Relaxed structures: Al0.75Ga0.25As0.5625Sb0.4375/In0.125Al0.875As0.5625Sb0.4375 on InP(001)

Each layer is strained to the substrate's lattice, and an alloy is one quasirandom cell.

A superlattice of the two layers (Al38As30Ga6In4Sb18), relaxed in r2SCAN:
96
Lattice="8.3226 0 0 0 8.3226 0 0 0 35.4832" pbc="T T T"
Al 0.106 0.006 0.638
Al 0.049 4.184 0.749
Al 4.047 8.259 0.751
Ga 4.118 4.213 0.875
As 2.041 4.175 2.23
As 6.289 4.208 2.155
As 2.038 8.322 2.182
Sb 6.274 8.314 2.181
Ga 2.01 2.084 3.572
Al 6.362 2.221 3.613
Al 2.057 6.249 3.603
Al 6.269 6.139 3.695
As 0.034 6.214 5.042
As 4.132 6.205 5.007
As 0.036 2.126 5.075
Sb 4.156 2.111 5.079
Al 0.007 8.306 6.38
Al 0.106 4.199 6.496
Ga 4.162 8.195 6.469
Ga 4.055 4.283 6.57
As 2.056 4.246 8.021
Sb 6.251 4.224 8.033
Sb 2.066 8.279 8.025
Sb 6.263 8.251 8.023
Al 2.077 2.218 9.406
Al 6.236 2.073 9.529
Al 2.066 6.143 9.62
Al 6.25 6.238 9.74
Sb 0.038 2.105 11.078
Sb 4.114 2.091 11.063
As 0.036 6.203 11.07
As 4.121 6.212 11.067
Al 0.123 8.192 12.518
Al 4.027 8.206 12.537
Ga 4.159 4.24 12.578
Al 8.317 4.278 12.606
As 2.085 4.222 13.953
As 6.231 4.229 13.992
As 2.063 8.254 14.04
Sb 6.248 8.274 13.996
Ga 2.023 2.129 15.296
Al 6.327 2.201 15.399
Al 2.1 6.184 15.463
Al 6.206 6.138 15.558
As 0.048 2.212 16.778
As 0.023 6.085 16.812
Sb 4.121 2.099 16.876
As 4.12 6.183 16.954
In 0.085 8.308 18.204
Al 0.039 4.156 18.336
Al 4.03 8.225 18.349
Al 4.126 4.216 18.466
As 6.285 4.098 19.75
Sb 6.184 0.068 19.826
As 2.041 4.183 19.833
As 2.114 8.285 19.879
Al 2.018 2.086 21.191
Al 6.347 2.204 21.327
Al 2.057 6.224 21.283
In 6.26 6.144 21.419
As 0.073 2.095 22.732
Sb 4.129 2.099 22.783
As 0.152 6.229 22.839
As 4.006 6.22 22.807
Al 0.115 0.013 24.164
Al 0.13 4.146 24.178
Al 4.02 4.271 24.279
Al 4.039 8.207 24.267
As 2.05 4.182 25.72
Sb 6.258 4.196 25.692
As 2.043 8.291 25.732
Sb 6.272 8.272 25.711
Al 2.088 2.096 27.051
Al 1.995 6.208 27.17
Al 6.208 2.08 27.252
Al 6.357 6.223 27.376
Sb 0.059 2.178 28.704
As 0.077 6.118 28.725
Sb 4.075 2.093 28.791
Sb 4.114 6.23 28.808
Al 0.048 4.253 30.339
In 0.139 8.224 30.266
Al 3.998 0.009 30.396
Al 4.136 4.154 30.45
As 6.291 4.126 31.735
Sb 6.192 0.077 31.825
As 2.054 4.205 31.832
As 2.13 8.297 31.982
Al 1.989 2.139 33.232
Al 6.383 2.226 33.307
Al 2.099 6.199 33.342
In 6.225 6.157 33.423
As 0.051 2.137 34.771
Sb 4.157 2.139 34.752
As 0.133 6.216 34.824
As 4.034 6.192 34.891
